Relaxed point defects in Sr3GeO (Pnma)

Each is one defect in a periodic cell, named by the atoms that it adds and removes. Nearby atoms may have rearranged, and its site needn't be the most stable one. Unless it was free, the lattice is the bulk crystal's, which may come from another functional.

One interstitial H atom (Ge12HO12Sr36, charge +1), loosely relaxed in r2SCAN+rVV10:
61
Lattice="7.1094 0 -7.1092 0 10.0599 -7.1092 7.1094 10.0599 7.1092" pbc="T T T"
Sr 5.54 9.74 -12.234
Ge 7.272 7.516 -10.697
O 3.579 10.068 -10.652
Sr 8.731 10.344 -9.067
Sr 8.719 14.808 -9.067
Sr 5.177 10.378 -8.678
Sr 7.063 7.546 -7.524
O 7.123 5.01 -7.109
Ge 3.702 7.545 -7.081
O 7.137 10.059 -7.096
Ge 10.592 12.573 -7.09
O 7.138 15.087 -7.091
Ge 10.825 17.622 -7.072
Sr 7.227 12.57 -6.674
Sr 7.195 2.51 -6.568
Sr 1.989 5.34 -5.515
Sr 9.101 5.344 -5.515
Sr 1.985 9.737 -5.506
Sr 9.088 9.729 -5.51
Sr 9.102 15.424 -5.522
Sr 12.626 15.388 -5.152
Sr 5.546 5.35 -5.127
Sr 5.542 9.765 -5.129
Sr 5.556 15.376 -5.124
Sr 3.676 2.518 -3.977
Sr 3.615 12.575 -3.975
Sr 10.605 12.576 -3.925
Ge 7.277 7.545 -3.584
Ge 7.26 17.631 -3.585
Ge 6.991 2.513 -3.46
O 3.575 5.022 -3.542
O 3.576 10.058 -3.55
O 10.685 10.052 -3.541
Ge 7.003 12.576 -3.478
O 3.578 15.082 -3.549
O 10.683 15.098 -3.54
Sr 3.542 7.54 -3.123
Sr 10.661 7.528 -3.133
Sr 10.659 17.612 -3.137
Sr 8.719 10.286 -1.968
Sr 8.706 14.861 -1.973
Sr 1.628 4.752 -1.941
Sr 5.17 4.714 -1.562
Sr 12.26 10.338 -1.569
Sr 5.164 10.359 -1.589
Sr 5.152 14.787 -1.576
Sr 12.251 14.818 -1.556
Sr 7.044 7.54 -0.402
Sr 7.053 17.611 -0.401
O 0.018 0.019 0.004
Ge 3.404 2.512 -0.044
Ge 3.706 7.531 0.039
O 7.13 10.064 0.014
Ge 10.569 12.577 -0.043
O 7.129 15.085 0.012
Sr 7.237 12.572 0.309
Sr 9.091 9.748 1.6
Sr 5.499 9.757 1.951
Ge 7 12.572 3.409
H 7.265 12.564 5.051
Sr 8.75 10.325 5.167

One interstitial H atom (Ge12HO12Sr36, charge -1), relaxed in r2SCAN+rVV10:
61
Lattice="7.1094 0 -7.1092 0 10.0599 -7.1092 7.1094 10.0599 7.1092" pbc="T T T"
Sr 5.552 9.859 -12.135
Ge 7.258 7.544 -10.761
O 3.551 10.094 -10.594
Sr 8.692 10.463 -9.111
Sr 8.72 14.669 -9.102
Sr 5.042 10.492 -8.408
Sr 7.063 7.571 -7.606
O 7.091 0.017 -7.08
O 7.045 5.084 -7.133
Ge 3.711 7.561 -7.059
O 7.217 9.997 -7.107
Ge 10.534 12.585 -7.093
O 7.119 15.079 -7.088
Ge 10.796 17.627 -7.056
Sr 7.115 2.549 -6.727
Sr 7.096 12.519 -6.567
H 5.095 11.41 -6.003
Sr 1.987 5.342 -5.556
Sr 9.085 5.297 -5.587
Sr 9.149 9.746 -5.559
Sr 2.005 9.785 -5.547
Sr 9.09 15.376 -5.533
Sr 5.531 5.335 -5.125
Sr 12.615 15.358 -5.148
Sr 5.666 9.504 -5.005
Sr 3.834 12.5 -4.276
Sr 3.582 2.552 -3.869
Sr 10.687 12.578 -3.914
O 3.535 5.083 -3.576
O 3.588 10.044 -3.564
O 3.6 15.042 -3.612
Ge 7.272 17.635 -3.558
Ge 6.915 2.522 -3.524
Ge 7.369 7.422 -3.528
O 10.675 10.046 -3.529
O 10.658 15.116 -3.543
Ge 7.047 12.599 -3.421
Sr 10.601 7.51 -3.137
Sr 3.435 7.555 -3.111
Sr 10.656 17.657 -3.129
Sr 1.477 4.795 -2.063
Sr 8.707 10.345 -1.964
Sr 8.689 14.874 -1.969
Sr 5.13 4.785 -1.574
Sr 5.125 10.399 -1.557
Sr 5.146 14.729 -1.624
Sr 12.206 14.806 -1.564
Sr 12.227 10.344 -1.54
Sr 7.11 7.544 -0.418
Sr 7.003 17.631 -0.352
Ge 3.092 2.741 -0.311
Ge 3.744 7.562 0.041
O 7.126 10.065 0.009
Ge 10.532 12.587 0.004
O 7.102 15.108 -0.004
Sr 7.199 12.585 0.39
Sr 9.097 9.787 1.605
Sr 5.552 5.446 1.966
Sr 5.545 9.795 2.001
Ge 6.892 12.582 3.553
Sr 8.646 10.4 5.13
